Relaxed structures from a DFT study of P on Zr's site in HfZrO4 (P-1)

They can include metastable forms and reference structures, such as a clean host or a free molecule. Learned potentials proposed many of the starting structures, and made any amorphous part.

A periodic cell (Hf12O48PZr11, charge +1), relaxed in r2SCAN:
72
Lattice="-6.0065 5.1987 -5.2178 -6.0416 -5.2094 -5.2139 -3.3502 0.0228 10.493" pbc="T T T"
O -9.698 0.668 -8.192
O -8.39 -0.766 -6.899
P -9.61 0.178 -6.665
Hf -7.302 -2.487 -6.258
Hf -7.305 2.818 -6.305
O -9.126 1.481 -5.96
O -10.634 -0.632 -5.843
O -6.282 -3.962 -5.138
O -6.264 1.234 -5.107
O -11.53 1.55 -4.841
O -8.155 3.431 -4.498
O -8.089 -1.768 -4.408
Hf -9.76 -2.874 -4.073
Hf -4.789 -2.861 -4.024
Hf -9.866 2.415 -4.019
Zr -6.919 -0.25 -3.661
Zr -12.041 -0.077 -3.681
O -8.634 0.899 -3.373
O -10.481 -1.33 -2.839
O -5.508 3.671 -2.849
O -5.289 -1.354 -2.669
O -6.079 -3.757 -2.592
O -5.821 1.253 -2.462
O -10.926 1.346 -2.346
O -12.778 -0.901 -1.807
O -7.665 -0.93 -1.804
O -2.507 -0.929 -1.791
O -7.719 4.275 -1.828
Zr -9.327 0.212 -1.484
Zr -4.235 0.22 -1.485
Zr -14.486 0.201 -1.444
Hf -6.465 2.831 -1.173
Hf -6.455 -2.436 -1.056
O -8.129 1.749 -0.779
O -3.032 1.786 -0.818
O -8.197 -3.511 -0.73
O -10.075 -1.288 -0.121
O -4.906 -1.198 -0.063
O -5.328 1.428 0.129
O -10.41 1.27 0.218
O -7.048 3.571 0.711
O -7.332 -1.603 0.798
O -12.383 -1.684 0.875
Hf -8.946 -2.814 1.105
Hf -8.844 2.434 1.11
Zr -11.1 -0.225 1.508
Zr -6.049 -0.209 1.541
Zr -0.893 -0.249 1.55
O -2.689 0.821 1.806
O -7.738 -4.219 1.94
O -7.728 0.956 1.887
O -9.632 -1.347 2.52
O -9.517 3.852 2.525
O -4.503 -1.351 2.556
O -10.071 -3.866 2.786
O -10.089 1.36 2.778
O -4.944 1.362 2.781
O -6.814 -0.952 3.47
Zr -8.492 0.223 3.766
Zr -3.383 0.217 3.755
Hf -5.594 2.821 4.139
Hf -5.622 -2.41 4.257
O -7.282 1.724 4.464
O -7.205 -3.654 4.716
O -9.138 3.907 5.107
O -9.093 -1.333 5.198
O -4.036 -1.29 5.157
O -4.494 1.281 5.39
O -6.331 -1.825 6.175
Hf -8.04 2.357 6.355
Zr -5.149 -0.233 6.793
O -6.848 0.881 7.08

A periodic cell (Hf12O48PZr11, charge -1), relaxed in r2SCAN:
72
Lattice="-6.0065 5.1987 -5.2178 -6.0416 -5.2094 -5.2139 -3.3502 0.0228 10.493" pbc="T T T"
O -8.44 -0.692 -6.952
P -9.72 0.373 -6.849
Hf -7.37 -2.424 -6.273
Hf -7.298 2.842 -6.298
O -9.022 1.627 -6.04
O -6.297 -3.934 -5.177
O -11.006 -1.416 -5.147
O -6.243 1.266 -5.086
O -11.487 1.402 -4.912
O -8.131 3.439 -4.463
O -8.108 -1.761 -4.4
Hf -9.867 -2.798 -4.104
Hf -4.768 -2.826 -4.105
Hf -9.854 2.361 -4.085
Zr -12 -0.222 -3.694
Zr -6.912 -0.24 -3.663
O -8.631 0.869 -3.39
O -5.456 3.729 -2.782
O -6.022 -3.737 -2.651
O -5.274 -1.337 -2.703
O -10.427 -1.358 -2.634
O -5.813 1.294 -2.451
O -10.909 1.332 -2.386
O -12.783 -0.915 -1.777
O -7.615 -0.921 -1.78
O -2.503 -0.897 -1.795
O -7.68 4.301 -1.794
Zr -14.493 0.226 -1.482
Zr -9.312 0.213 -1.466
Zr -4.248 0.205 -1.481
Hf -6.426 -2.478 -1.071
Hf -6.41 2.871 -1.064
O -8.196 -3.494 -0.759
O -3.066 1.791 -0.834
O -8.133 1.724 -0.745
O -10.024 -1.276 -0.058
O -4.882 -1.308 -0.099
O -5.363 1.22 0.14
O -10.471 1.278 0.189
O -7.281 -1.676 0.808
O -7.303 3.578 0.796
O -12.363 -1.675 0.895
Hf -8.93 -2.829 1.121
Hf -8.893 2.415 1.119
Zr -11.073 -0.214 1.533
Zr -6.038 -0.244 1.526
Zr -0.89 -0.226 1.558
O -2.69 0.821 1.787
O -7.747 -4.272 1.887
O -7.736 0.911 1.869
O -12.806 0.97 2.068
O -4.483 -1.376 2.52
O -9.562 3.873 2.533
O -9.6 -1.349 2.55
O -10.088 -3.832 2.766
O -10.028 1.382 2.79
O -4.966 1.368 2.771
O -6.79 -0.928 3.462
Zr -3.359 0.225 3.714
Zr -8.461 0.246 3.772
Hf -5.592 -2.398 4.202
Hf -5.558 2.833 4.181
O -7.265 1.738 4.487
O -7.245 -3.563 4.59
O -4.046 -1.28 5.131
O -9.113 3.944 5.137
O -9.131 -1.285 5.18
O -4.478 1.289 5.378
O -6.357 -1.728 6.086
Hf -8.047 2.395 6.394
Zr -5.156 -0.215 6.777
O -6.85 0.907 7.086

A periodic cell (Hf12O48PZr11, atomic moments summing to 0.7 μB), relaxed in r2SCAN:
72
Lattice="-6.0065 5.1987 -5.2178 -6.0416 -5.2094 -5.2139 -3.3502 0.0228 10.493" pbc="T T T"
O -8.561 -0.722 -6.948
P -9.628 0.406 -6.927
Hf -7.363 -2.465 -6.269
Hf -7.282 2.859 -6.306
O -9.105 1.588 -6.071
O -6.309 -3.922 -5.163
O -10.957 -1.336 -5.22
O -6.262 1.275 -5.098
O -11.477 1.406 -4.94
O -8.14 3.42 -4.483
O -8.104 -1.757 -4.417
Hf -9.868 -2.782 -4.116
Hf -4.792 -2.784 -4.115
Hf -9.884 2.39 -4.063
Zr -11.992 -0.209 -3.704
Zr -6.927 -0.221 -3.669
O -8.654 0.875 -3.416
O -5.408 3.776 -2.774
O -10.438 -1.356 -2.659
O -5.297 -1.324 -2.712
O -5.958 -3.765 -2.616
O -5.815 1.322 -2.466
O -10.924 1.351 -2.396
O -12.778 -0.907 -1.781
O -7.626 -0.907 -1.791
O -2.518 -0.911 -1.798
O -7.683 4.301 -1.81
Zr -14.476 0.222 -1.489
Zr -9.313 0.231 -1.487
Zr -4.258 0.212 -1.496
Hf -6.432 -2.464 -1.076
Hf -6.395 2.884 -1.079
O -8.195 -3.493 -0.761
O -8.14 1.74 -0.759
O -3.068 1.788 -0.845
O -10.017 -1.278 -0.076
O -4.894 -1.286 -0.098
O -5.369 1.258 0.135
O -10.474 1.274 0.175
O -7.287 -1.673 0.808
O -7.259 3.557 0.795
O -12.358 -1.67 0.885
Hf -8.928 -2.84 1.117
Hf -8.892 2.423 1.103
Zr -11.043 -0.231 1.486
Zr -6.051 -0.224 1.526
Zr -0.899 -0.227 1.558
O -2.679 0.846 1.783
O -7.74 -4.273 1.878
O -7.768 0.905 1.862
O -12.856 0.918 2.07
O -4.496 -1.359 2.52
O -9.553 3.859 2.536
O -9.655 -1.355 2.558
O -10.081 -3.851 2.769
O -10.088 1.362 2.79
O -4.972 1.369 2.762
O -6.807 -0.92 3.466
Zr -3.37 0.232 3.703
Zr -8.475 0.257 3.769
Hf -5.608 -2.392 4.202
Hf -5.566 2.829 4.164
O -7.282 1.752 4.478
O -7.256 -3.561 4.602
O -4.052 -1.276 5.131
O -9.123 3.949 5.136
O -9.137 -1.281 5.173
O -4.48 1.291 5.372
O -6.351 -1.755 6.105
Hf -8.045 2.405 6.391
Zr -5.156 -0.215 6.783
O -6.854 0.902 7.07

A periodic cell (Hf24O96PZr23, charge +1), relaxed in r2SCAN:
144
Lattice="4.2063 -10.4216 -5.2528 -4.2767 -10.3946 5.2606 -6.9153 -0.0147 -10.4522" pbc="T T T"
Zr -3.591 -10.632 -14.169
O -2.719 -8.93 -13.095
O -4.38 -11.299 -12.291
O -4.297 -6.092 -12.281
Hf -3.172 -12.792 -11.676
Hf -3.123 -7.636 -11.558
O -4.84 -13.868 -11.306
O -4.874 -8.674 -11.241
O -1.268 -11.03 -11.136
O -6.69 -11.694 -10.575
O -6.716 -6.49 -10.553
O -6.681 -1.292 -10.617
O -6.711 -16.94 -10.531
O -2.199 -8.879 -10.136
O -3.725 -12.089 -9.773
O -3.968 -6.846 -9.67
O -3.922 -17.428 -9.563
Hf -5.555 -13.193 -9.402
Hf -5.617 -7.99 -9.359
Hf -5.606 -2.843 -9.388
Hf -5.736 -18.444 -9.289
Hf -0.532 -8.017 -9.316
Zr -2.715 -10.497 -8.967
Zr -2.71 -5.432 -8.951
Zr -7.85 -15.837 -8.911
Zr -2.732 -15.84 -8.934
Zr -7.814 -10.632 -8.916
Zr -7.824 -5.45 -8.91
O -4.406 -14.695 -8.671
O 0.701 -9.521 -8.66
O -4.454 -9.496 -8.623
O -4.4 -4.286 -8.62
O -1.143 -11.756 -8.126
O -6.412 -1.526 -8.083
O -6.2 -11.754 -7.976
O -6.23 -16.915 -7.931
O -6.251 -6.574 -7.92
O -1.125 -6.572 -7.946
O -1.596 -14.28 -7.722
O -6.726 -14.233 -7.725
O -6.758 -9.065 -7.667
O -1.587 -9.061 -7.661
O -6.745 -3.951 -7.701
O -3.415 -11.264 -7.057
O 1.696 -11.313 -7.07
O -3.459 -16.536 -7.036
O -8.548 -11.325 -7.03
O -8.595 -6.161 -6.982
O -3.418 -6.078 -7.012
Zr -0.008 -10.192 -6.753
P -4.524 -20.626 -6.694
Zr -5.186 -15.39 -6.732
Zr -5.151 -10.175 -6.736
Zr -5.145 -4.975 -6.739
Hf -2.272 -12.79 -6.361
Hf -2.236 -17.988 -6.322
Hf -7.381 -12.807 -6.312
Hf -2.247 -7.584 -6.287
Hf -7.407 -7.618 -6.241
O -4.046 -19.328 -5.984
O -9.085 -13.883 -6.007
O -3.966 -13.879 -6.037
O -3.969 -8.655 -6.005
O 1.174 -8.686 -6.043
O -3.922 -3.417 -6.038
O -9.008 -8.841 -5.783
O -0.709 -11.709 -5.403
O -0.715 -16.92 -5.349
O -5.82 -16.849 -5.316
O -5.815 -11.687 -5.338
O -5.846 -6.455 -5.304
O -0.672 -6.477 -5.334
O -1.167 -14.355 -5.113
O -6.302 -14.311 -5.091
O -6.267 -9.142 -5.061
O -1.149 -9.13 -5.093
O -1.121 -3.922 -5.112
O -6.209 -3.803 -5.111
O -3.066 -17.379 -4.494
O 2.088 -12.133 -4.478
O 2.132 -6.927 -4.462
O -8.155 -12.091 -4.376
O -3.022 -12.138 -4.448
O -2.992 -6.932 -4.398
O -2.937 -1.756 -4.417
Hf 0.407 -13.23 -4.157
Hf -4.708 -13.246 -4.141
Hf -4.7 -8.009 -4.111
Hf 0.426 -8.03 -4.141
Hf -4.605 -2.874 -4.093
Zr -1.842 -15.857 -3.717
Zr -6.882 -10.653 -3.741
Zr -1.818 -10.637 -3.719
Zr -1.752 -5.445 -3.682
O 1.535 -9.549 -3.453
O -3.555 -14.753 -3.429
O 1.573 -14.739 -3.423
O -3.564 -9.533 -3.412
O -3.498 -4.344 -3.406
O -8.832 -9.721 -2.954
O -0.259 -11.776 -2.752
O -0.254 -16.977 -2.722
O -5.405 -11.773 -2.741
O -5.338 -6.558 -2.69
O -0.197 -6.568 -2.718
O -0.743 -19.471 -2.502
O -5.833 -14.265 -2.464
O -0.745 -14.277 -2.489
O -5.884 -9.047 -2.476
O -0.753 -9.05 -2.481
O -0.684 -3.853 -2.499
O -2.57 -16.525 -1.821
O -2.557 -11.304 -1.805
O -2.518 -6.094 -1.788
O -7.513 -11.149 -1.654
Zr -4.258 -15.399 -1.496
Zr 0.84 -15.398 -1.522
Zr -4.258 -10.183 -1.496
Zr 0.855 -10.159 -1.529
Zr -4.236 -4.985 -1.474
Zr 0.903 -4.988 -1.516
Hf -1.384 -18.018 -1.074
Hf -1.356 -12.791 -1.089
Hf -1.353 -7.596 -1.066
Hf -1.331 -2.381 -1.085
Hf -6.421 -12.867 -1.016
O -3.067 -13.885 -0.784
O -3.072 -8.688 -0.769
O -3.048 -3.476 -0.797
O -4.902 -11.685 -0.103
O -0.3 -19.537 0.072
O -0.215 -14.321 0.124
O -5.4 -9.122 0.132
O -0.271 -9.113 0.14
O -0.241 -3.93 0.118
O -2.108 -12.117 0.8
O -2.126 -6.929 0.817
Hf -3.808 -13.201 1.121
Hf -3.814 -8.026 1.126
Zr -6.056 -10.611 1.555
O -2.649 -14.709 1.822
O -2.611 -9.479 1.874
O -4.467 -11.747 2.508
Zr -3.363 -10.191 3.746

A periodic cell (Hf24O96PZr23, charge -1), relaxed in r2SCAN:
144
Lattice="4.2063 -10.4216 -5.2528 -4.2767 -10.3946 5.2606 -6.9153 -0.0147 -10.4522" pbc="T T T"
Zr -3.562 -10.647 -14.132
O -2.675 -8.936 -13.134
O -4.356 -11.301 -12.251
O -4.293 -6.114 -12.261
Hf -3.121 -12.773 -11.551
Hf -3.099 -7.683 -11.561
O -4.862 -13.913 -11.254
O -4.87 -8.682 -11.26
O -6.729 -16.928 -10.55
O -6.745 -11.707 -10.561
O -6.706 -6.494 -10.556
O -6.673 -1.295 -10.585
O -1.675 -11.844 -10.423
O -2.15 -9.011 -10.199
O -4.005 -12.091 -9.678
O -3.928 -6.913 -9.656
O -3.938 -17.37 -9.643
Hf -5.618 -13.234 -9.372
Hf -0.525 -8.06 -9.366
Hf -5.601 -8.033 -9.361
Hf -5.708 -18.434 -9.34
Hf -5.612 -2.838 -9.346
Zr -2.677 -10.647 -8.986
Zr -2.71 -5.455 -8.953
Zr -7.859 -15.856 -8.901
Zr -2.738 -15.862 -8.947
Zr -7.839 -10.646 -8.916
Zr -7.814 -5.445 -8.909
O -4.45 -9.541 -8.651
O 0.689 -9.55 -8.68
O -4.44 -14.729 -8.641
O -4.413 -4.328 -8.642
O -1.114 -6.59 -7.97
O -6.36 -1.496 -8.009
O -6.228 -16.928 -7.943
O -6.27 -11.776 -7.942
O -1.091 -11.771 -7.913
O -6.242 -6.587 -7.933
O -6.764 -14.258 -7.701
O -1.634 -14.26 -7.729
O -6.756 -9.073 -7.699
O -1.586 -9.076 -7.683
O -6.733 -3.929 -7.688
O -3.445 -16.52 -7.021
O -8.575 -11.315 -7.007
O -3.427 -11.312 -7.042
O 1.712 -11.293 -7.049
O -8.58 -6.148 -7.01
O -3.403 -6.089 -7.009
P -4.639 -20.437 -6.868
Zr -5.135 -10.2 -6.768
Zr -5.182 -15.402 -6.732
Zr -0.023 -10.207 -6.739
Zr -5.15 -5.002 -6.727
Hf -2.224 -17.982 -6.33
Hf -7.399 -12.808 -6.296
Hf -2.254 -12.802 -6.311
Hf -7.39 -7.62 -6.279
Hf -2.233 -7.607 -6.307
O -3.949 -19.182 -6.07
O -3.965 -3.423 -6.062
O -9.105 -13.881 -5.996
O -3.971 -13.892 -6.014
O -3.95 -8.684 -6.023
O 1.165 -8.674 -6.047
O -9.049 -8.773 -5.898
O -0.697 -16.899 -5.351
O -5.825 -16.891 -5.328
O -5.809 -11.707 -5.339
O -0.693 -11.698 -5.323
O -5.809 -6.532 -5.326
O -0.675 -6.478 -5.343
O -6.307 -14.335 -5.086
O -1.165 -14.348 -5.11
O -6.265 -9.155 -5.098
O -1.147 -9.137 -5.094
O -6.26 -3.996 -5.099
O -1.158 -3.912 -5.124
O -3.044 -17.377 -4.461
O 2.104 -12.146 -4.451
O -3.019 -12.154 -4.411
O -8.151 -12.105 -4.362
O -2.982 -6.959 -4.403
O 2.133 -6.948 -4.448
O -2.977 -1.753 -4.42
Hf -4.723 -13.249 -4.131
Hf 0.413 -13.229 -4.141
Hf -4.696 -8.021 -4.131
Hf 0.425 -8.037 -4.134
Hf -4.739 -2.788 -4.129
Zr -1.844 -15.86 -3.713
Zr -6.869 -10.64 -3.743
Zr -1.807 -10.642 -3.697
Zr -1.801 -5.425 -3.695
O -3.567 -14.756 -3.422
O 1.574 -14.747 -3.428
O -3.546 -9.552 -3.424
O 1.542 -9.566 -3.445
O -3.531 -4.346 -3.433
O -8.597 -9.454 -3.187
O -0.262 -16.982 -2.731
O -5.392 -11.771 -2.726
O -0.247 -11.786 -2.718
O -5.335 -6.551 -2.712
O -0.211 -6.57 -2.724
O -0.761 -19.466 -2.513
O -5.863 -14.253 -2.465
O -0.742 -14.274 -2.489
O -0.742 -9.058 -2.48
O -5.819 -9.032 -2.492
O -0.696 -3.854 -2.493
O -2.571 -16.503 -1.802
O -2.551 -11.3 -1.783
O -2.52 -6.082 -1.784
O -7.567 -11.072 -1.713
Zr -4.291 -15.394 -1.498
Zr 0.852 -15.387 -1.512
Zr -4.259 -10.183 -1.497
Zr 0.862 -10.19 -1.514
Zr -4.241 -4.96 -1.514
Zr 0.903 -4.996 -1.513
Hf -1.395 -18.013 -1.082
Hf -1.373 -12.81 -1.076
Hf -1.347 -7.592 -1.073
Hf -1.331 -2.377 -1.07
Hf -6.508 -12.808 -1.033
O -3.099 -13.885 -0.783
O -3.071 -8.673 -0.789
O -3.052 -3.461 -0.795
O -4.934 -11.682 -0.099
O -0.304 -19.551 0.062
O -0.289 -14.345 0.124
O -5.388 -9.122 0.131
O -0.269 -9.127 0.132
O -0.244 -3.927 0.127
O -2.138 -12.142 0.821
O -2.11 -6.939 0.817
Hf -3.844 -13.218 1.119
Hf -3.819 -8.018 1.113
Zr -6.071 -10.618 1.546
O -2.671 -14.729 1.824
O -2.642 -9.507 1.839
O -4.479 -11.755 2.514
Zr -3.388 -10.187 3.737

A periodic cell (Hf24O96PZr23, atomic moments summing to 0.7 μB), relaxed in r2SCAN:
144
Lattice="4.2063 -10.4216 -5.2528 -4.2767 -10.3946 5.2606 -6.9153 -0.0147 -10.4522" pbc="T T T"
Zr -3.556 -10.639 -14.129
O -2.598 -8.962 -13.094
O -4.341 -11.294 -12.25
O -4.294 -6.103 -12.258
Hf -3.101 -12.757 -11.555
Hf -3.102 -7.672 -11.558
O -4.854 -13.897 -11.26
O -4.866 -8.674 -11.261
O -6.73 -16.92 -10.553
O -6.732 -11.702 -10.563
O -6.706 -6.489 -10.554
O -6.669 -1.286 -10.576
O -1.617 -11.77 -10.486
O -2.129 -9.019 -10.222
O -3.949 -12.117 -9.668
O -3.919 -6.915 -9.652
O -3.934 -17.391 -9.627
Hf -5.733 -18.393 -9.361
Hf -5.606 -13.229 -9.379
Hf -5.601 -8.025 -9.363
Hf -0.543 -8.045 -9.338
Hf -5.607 -2.823 -9.344
Zr -2.667 -10.638 -8.992
Zr -2.738 -15.856 -8.946
Zr -7.869 -15.838 -8.902
Zr -7.832 -10.64 -8.919
Zr -7.815 -5.436 -8.911
Zr -2.714 -5.447 -8.949
O -4.444 -9.541 -8.662
O 0.682 -9.544 -8.685
O -4.443 -14.74 -8.647
O -4.41 -4.318 -8.642
O -1.118 -6.587 -7.959
O -6.3 -1.445 -7.991
O -6.246 -16.921 -7.945
O -6.259 -11.77 -7.948
O -1.098 -11.772 -7.929
O -6.24 -6.572 -7.933
O -6.758 -14.252 -7.705
O -1.637 -14.264 -7.73
O -6.75 -9.062 -7.704
O -1.595 -9.069 -7.684
O -6.728 -3.898 -7.696
O -3.456 -16.54 -7.027
O -8.567 -11.308 -7.009
O -3.42 -11.303 -7.04
O 1.709 -11.288 -7.045
O -8.576 -6.137 -7.003
O -3.407 -6.081 -7.006
P -4.549 -20.41 -6.943
Zr -5.124 -10.194 -6.782
Zr -5.184 -15.401 -6.732
Zr -0.026 -10.203 -6.739
Zr -5.153 -4.995 -6.731
Hf -2.205 -17.968 -6.329
Hf -7.397 -12.808 -6.305
Hf -2.257 -12.801 -6.314
Hf -7.392 -7.614 -6.282
Hf -2.239 -7.598 -6.299
O -4.014 -19.225 -6.083
O -3.955 -3.428 -6.059
O -9.102 -13.871 -5.993
O -3.969 -13.897 -6.014
O -3.958 -8.671 -6.023
O 1.159 -8.67 -6.047
O -9.05 -8.769 -5.891
O -0.702 -16.896 -5.357
O -5.823 -16.89 -5.324
O -5.792 -11.708 -5.343
O -0.698 -11.694 -5.327
O -5.819 -6.519 -5.321
O -0.678 -6.471 -5.336
O -6.305 -14.331 -5.086
O -1.163 -14.347 -5.111
O -6.267 -9.159 -5.104
O -1.152 -9.133 -5.093
O -6.256 -3.967 -5.099
O -1.155 -3.906 -5.121
O -3.054 -17.394 -4.48
O 2.132 -6.939 -4.45
O -3.025 -12.153 -4.409
O -8.138 -12.095 -4.368
O 2.115 -12.142 -4.44
O -2.989 -6.955 -4.397
O -2.97 -1.75 -4.422
Hf -4.715 -13.262 -4.131
Hf 0.413 -13.222 -4.14
Hf -4.699 -8.016 -4.133
Hf 0.424 -8.031 -4.133
Hf -4.735 -2.778 -4.136
Zr -6.83 -10.662 -3.784
Zr -1.841 -15.861 -3.718
Zr -1.813 -10.638 -3.698
Zr -1.8 -5.422 -3.686
O -3.565 -14.765 -3.425
O 1.574 -14.741 -3.429
O -3.572 -9.557 -3.422
O 1.562 -9.546 -3.437
O -3.531 -4.331 -3.431
O -8.634 -9.5 -3.195
O -0.262 -16.978 -2.734
O -5.436 -11.779 -2.707
O -0.249 -11.776 -2.72
O -5.335 -6.561 -2.704
O -0.211 -6.565 -2.719
O -0.757 -19.464 -2.508
O -5.852 -14.265 -2.461
O -0.745 -14.27 -2.494
O -5.867 -9.054 -2.484
O -0.742 -9.056 -2.483
O -0.697 -3.848 -2.492
O -2.573 -16.51 -1.813
O -2.558 -11.299 -1.785
O -2.522 -6.076 -1.783
O -7.678 -11.119 -1.708
Zr -4.28 -15.398 -1.494
Zr 0.857 -15.372 -1.516
Zr -4.257 -10.179 -1.489
Zr 0.866 -10.182 -1.517
Zr 0.901 -4.988 -1.508
Zr -4.236 -4.947 -1.514
Hf -1.4 -18.012 -1.085
Hf -1.37 -12.804 -1.077
Hf -1.345 -7.588 -1.073
Hf -1.328 -2.372 -1.067
Hf -6.486 -12.851 -1.009
O -3.096 -13.882 -0.781
O -3.077 -8.668 -0.789
O -3.05 -3.451 -0.791
O -4.935 -11.675 -0.097
O -0.31 -19.537 0.076
O -0.282 -14.336 0.121
O -5.4 -9.116 0.13
O -0.267 -9.122 0.127
O -0.239 -3.919 0.129
O -2.133 -12.133 0.818
O -2.111 -6.933 0.818
Hf -3.836 -13.206 1.124
Hf -3.814 -8.015 1.118
Zr -6.072 -10.613 1.555
O -2.672 -14.717 1.829
O -2.639 -9.501 1.841
O -4.476 -11.749 2.521
Zr -3.382 -10.183 3.739

A periodic cell (Hf12O48PZr11, charge +1), relaxed in r2SCAN:
72
Lattice="-6.0065 5.1987 -5.2178 -6.0416 -5.2094 -5.2139 -3.3502 0.0228 10.493" pbc="T T T"
O -11.296 0.986 -7.337
P -9.774 0.707 -7.154
O -8.988 -0.611 -7.064
Hf -7.369 -2.475 -6.214
O -9.186 1.673 -6.109
O -10.986 -1.369 -5.183
O -6.256 1.28 -5.085
O -6.252 -3.889 -4.988
O -11.498 1.435 -4.825
O -8.134 -1.705 -4.458
O -8.15 3.445 -4.505
Hf -9.869 -2.772 -4.094
Hf -9.874 2.361 -4.036
Zr -12.007 -0.234 -3.694
Zr -6.941 4.848 -3.685
Zr -6.926 -0.233 -3.637
O -8.62 0.884 -3.399
O -5.497 3.642 -2.811
O -5.381 -1.548 -2.686
O -10.433 -1.358 -2.633
O -5.789 1.206 -2.436
O -10.883 1.343 -2.377
O -2.536 -0.966 -1.845
O -12.774 -0.922 -1.781
O -7.633 -0.945 -1.775
O -7.676 4.272 -1.812
Zr -14.448 0.211 -1.461
Zr -9.304 0.215 -1.456
Zr -4.223 0.194 -1.473
Hf -6.389 2.846 -1.051
Hf -6.424 -2.448 -0.95
O -3.031 1.729 -0.798
O -8.134 -3.519 -0.708
O -8.119 1.714 -0.745
O -4.897 -1.277 -0.071
O -10.011 -1.273 -0.035
O -10.471 1.285 0.181
O -5.339 1.259 0.16
O -7.289 -1.658 0.805
O -7.283 3.56 0.79
O -12.39 -1.643 0.852
Hf -8.889 2.42 1.105
Hf -8.925 -2.834 1.166
Zr -11.083 -0.221 1.499
Zr -6.033 -0.2 1.547
O -7.77 -4.299 1.885
O -7.761 0.904 1.863
O -2.551 0.934 1.864
O -12.666 1.191 1.913
O -4.457 -1.347 2.525
O -9.553 3.846 2.544
O -9.768 -1.364 2.625
O -10.07 1.341 2.81
O -4.93 1.353 2.781
O -10.064 -3.873 2.857
O -6.813 -0.941 3.406
Zr -3.317 0.245 3.733
Zr -8.458 0.262 3.761
Hf -5.543 -2.359 4.151
Hf -5.546 2.831 4.179
Hf -10.628 2.854 4.157
O -7.234 -3.51 4.509
O -7.25 1.72 4.483
O -4.015 -1.264 5.136
O -9.137 3.943 5.117
O -9.133 -1.25 5.168
O -4.443 1.318 5.41
O -6.362 -1.593 5.968
Hf -8.021 -2.654 6.245
Hf -8.023 2.359 6.384
Zr -5.106 -0.192 6.793
O -6.823 0.907 7.111

A periodic cell (Hf12O48PZr11, charge +1), relaxed in r2SCAN:
72
Lattice="-6.0065 5.1987 -5.2178 -6.0416 -5.2094 -5.2139 -3.3502 0.0228 10.493" pbc="T T T"
O -8.741 -0.784 -7.01
P -10.033 0.312 -6.833
Hf -7.365 2.784 -6.355
Hf -7.422 -2.36 -6.276
O -9.292 1.49 -6.024
O -10.844 -0.692 -5.761
O -6.288 1.257 -5.111
O -6.28 -3.921 -4.975
O -8.191 3.441 -4.53
O -8.161 -1.695 -4.445
Hf -9.78 -2.855 -4.054
Hf -9.883 2.376 -4.028
Zr -6.937 -0.238 -3.668
Zr -12.07 -0.094 -3.693
Zr -6.944 4.866 -3.731
O -8.635 0.914 -3.368
O -5.465 3.704 -2.881
O -10.52 -1.34 -2.816
O -5.394 -1.454 -2.697
O -5.823 1.269 -2.455
O -10.917 1.34 -2.339
O -5.508 -4.052 -2.154
O -7.72 4.25 -1.87
O -7.686 -0.95 -1.811
O -2.576 -0.968 -1.836
O -12.822 -0.887 -1.809
Zr -9.317 0.236 -1.457
Zr -4.249 0.232 -1.489
Zr -14.521 0.237 -1.43
Hf -6.414 2.89 -1.15
Hf -6.45 -2.418 -0.985
O -3.028 1.715 -0.764
O -8.111 1.752 -0.766
O -8.168 -3.516 -0.714
O -10.08 -1.276 -0.121
O -4.942 -1.178 -0.077
O -10.44 1.302 0.215
O -5.337 1.439 0.153
O -5.589 -3.603 0.477
O -7.111 3.574 0.72
O -12.407 -1.689 0.813
O -7.355 -1.587 0.792
Hf -8.975 -2.794 1.127
Hf -8.86 2.439 1.098
Zr -11.162 -0.206 1.521
Zr -6.058 -0.182 1.546
O -7.811 -4.247 1.917
O -2.572 0.931 1.877
O -7.741 0.963 1.881
O -12.914 0.826 2.065
O -4.491 -1.341 2.534
O -9.572 3.851 2.519
O -9.72 -1.331 2.552
O -10.096 1.346 2.786
O -4.915 1.349 2.786
O -10.115 -3.837 2.854
O -6.821 -0.936 3.43
Zr -8.504 0.231 3.763
Zr -3.36 0.232 3.765
Hf -5.603 2.853 4.127
Hf -5.601 -2.382 4.205
O -7.281 1.714 4.452
O -7.248 -3.562 4.605
O -4.031 -1.264 5.144
O -9.2 3.909 5.071
O -9.152 -1.291 5.166
O -4.483 1.303 5.403
O -6.354 -1.739 6.09
Hf -8.039 2.357 6.324
Hf -8.051 -2.82 6.428
Zr -5.143 -0.208 6.789
O -6.862 0.894 7.088
